Relaxed surfaces of ZrHfO4 (P-4m2)

Miller indices refer to the conventional cell with roughly a = 3.6 Å, c = 5.2 Å. A slab's termination, or an adsorbate's site, needn't be the most stable one. Unless it was free, the lattice is the bulk crystal's, which may come from another functional.

A (001) slab (12 Hf, 48 O and 12 Zr atoms), relaxed in r2SCAN with the first 32 atoms held:
72
Lattice="3.5889 0 0 0 14.3556 0 0 0 30.0882" pbc="T T F"
O 1.794 0 12.157
O 1.794 3.589 12.157
O 1.794 7.178 12.157
O 1.794 10.767 12.157
O 0 1.794 12.715
O 0 5.383 12.715
O 0 8.972 12.715
O 0 12.561 12.715
Hf 1.794 1.794 13.733
Hf 1.794 5.383 13.733
Hf 1.794 8.972 13.733
Hf 1.794 12.561 13.733
O 1.794 0 14.75
O 1.794 3.589 14.75
O 1.794 7.178 14.75
O 1.794 10.767 14.75
O 0 1.794 15.308
O 0 5.383 15.308
O 0 8.972 15.308
O 0 12.561 15.308
Zr 0 0 16.34
Zr 0 3.589 16.34
Zr 0 7.178 16.34
Zr 0 10.767 16.34
O 1.794 0 17.373
O 1.794 3.589 17.373
O 1.794 7.178 17.373
O 1.794 10.767 17.373
O 0 1.794 17.931
O 0 5.383 17.931
O 0 8.972 17.931
O 0 12.561 17.931
O 0.597 1.789 7.525
O 3.568 5.381 7.538
O 0.597 8.966 7.525
O 3.568 12.559 7.538
Hf 2.427 1.794 8.433
Hf 2.427 8.972 8.433
Hf 1.731 5.383 8.457
Hf 1.731 12.561 8.457
O 2.114 3.592 9.34
O 2.115 7.174 9.341
O 2.114 10.769 9.34
O 2.115 14.352 9.341
O 0.129 1.794 10.182
O 0.376 5.383 10.195
O 0.129 8.972 10.182
O 0.376 12.561 10.195
Zr 3.57 3.597 11.138
Zr 3.57 7.17 11.138
Zr 3.57 10.775 11.138
Zr 3.57 14.347 11.138
Hf 1.815 1.784 18.932
Hf 1.815 5.388 18.932
Hf 1.815 8.961 18.932
Hf 1.815 12.566 18.932
O 1.589 3.586 19.876
O 1.403 7.175 19.869
O 1.589 10.764 19.876
O 1.403 14.353 19.869
O 3.192 1.791 20.711
O 3.193 5.382 20.711
O 3.192 8.968 20.711
O 3.193 12.56 20.711
Zr 2.885 3.587 21.645
Zr 3.579 7.175 21.61
Zr 2.885 10.764 21.645
Zr 3.579 14.353 21.61
O 1.741 7.175 22.549
O 1.741 14.353 22.549
O 1.126 3.587 22.568
O 1.126 10.765 22.568

A (101) slab (20 Hf, 80 O and 20 Zr atoms), relaxed in r2SCAN with the first 40 atoms held:
120
Lattice="7.1778 0 0 0 12.6618 0 0 0 28.6207" pbc="T T F"
O 0 6.265 11.926
O 3.589 6.265 11.926
O 0 12.596 11.926
O 3.589 12.596 11.926
O 1.794 3.572 12.251
O 5.383 3.572 12.251
O 1.794 9.903 12.251
O 5.383 9.903 12.251
O 0 2.095 13.413
O 3.589 2.095 13.413
O 0 8.426 13.413
O 3.589 8.426 13.413
O 1.794 5.708 13.721
O 5.383 5.708 13.721
O 1.794 12.039 13.721
O 5.383 12.039 13.721
Zr 0 0.227 14.306
Zr 3.589 0.227 14.306
Hf 1.794 3.393 14.306
Hf 5.383 3.393 14.306
Zr 0 6.558 14.306
Zr 3.589 6.558 14.306
Hf 1.794 9.724 14.306
Hf 5.383 9.724 14.306
O 0 4.231 14.883
O 3.589 4.231 14.883
O 0 10.562 14.883
O 3.589 10.562 14.883
O 1.794 1.538 15.208
O 5.383 1.538 15.208
O 1.794 7.868 15.208
O 5.383 7.868 15.208
O 0 0.061 16.37
O 3.589 0.061 16.37
O 0 6.392 16.37
O 3.589 6.392 16.37
O 1.794 3.673 16.677
O 5.383 3.673 16.677
O 1.794 10.004 16.677
O 5.383 10.004 16.677
O 3.997 6.102 7.391
O 3.18 12.431 7.391
O 0.094 6.325 7.592
O 7.085 12.656 7.593
O 1.889 3.505 7.703
O 5.289 9.833 7.704
O 5.531 3.364 7.811
O 1.647 9.695 7.811
Zr 3.699 4.36 8.341
Zr 3.479 10.69 8.341
Zr 0.163 4.398 8.382
Zr 7.015 10.729 8.382
Hf 1.913 1.007 8.46
Hf 5.615 1.251 8.547
Hf 5.265 7.34 8.459
Hf 1.564 7.582 8.546
O 3.659 1.899 8.983
O 3.518 8.231 8.983
O 0.171 2.047 9.099
O 7.008 8.377 9.1
O 1.932 5.654 9.273
O 5.246 11.985 9.272
O 5.445 5.563 9.377
O 1.734 11.893 9.378
O 3.604 4.118 10.436
O 0.122 4.187 10.447
O 3.575 10.449 10.437
O 7.056 10.518 10.447
O 5.47 1.443 10.712
O 1.708 7.774 10.712
O 1.866 1.381 10.782
O 5.312 7.712 10.781
Zr 0.113 2.309 11.341
Zr 3.65 2.276 11.32
Hf 1.794 5.421 11.328
Zr 3.527 8.607 11.321
Zr 7.065 8.64 11.341
Hf 5.384 11.752 11.328
Hf 5.375 5.433 11.402
Hf 1.802 11.764 11.403
Zr 0.004 4.524 17.249
Zr 3.593 4.523 17.249
Zr 3.585 10.854 17.247
Hf 1.887 1.337 17.279
Hf 5.476 1.338 17.28
Hf 1.703 7.669 17.28
Hf 5.29 7.667 17.279
Zr 7.174 10.855 17.251
O 0.082 2.196 17.859
O 3.67 2.195 17.859
O 3.508 8.528 17.858
O 7.096 8.526 17.861
O 1.726 5.811 18.168
O 5.314 5.808 18.167
O 1.861 12.141 18.167
O 5.454 12.14 18.168
O 3.482 4.348 19.295
O 7.072 4.348 19.295
O 0.109 10.677 19.298
O 3.693 10.681 19.292
O 1.911 1.639 19.557
O 5.501 1.641 19.553
O 1.679 7.975 19.557
O 5.264 7.967 19.553
Zr 0.194 2.478 20.136
Zr 3.783 2.476 20.136
Zr 3.397 8.814 20.138
Zr 6.981 8.803 20.133
Hf 1.665 5.573 20.221
Hf 5.251 5.572 20.22
Hf 1.925 11.904 20.22
Hf 5.514 11.902 20.22
O 0.121 0.179 20.827
O 3.713 0.182 20.825
O 3.466 6.51 20.828
O 7.055 6.513 20.824
O 1.569 3.744 21.108
O 5.158 3.742 21.108
O 2.027 10.079 21.113
O 5.601 10.069 21.103
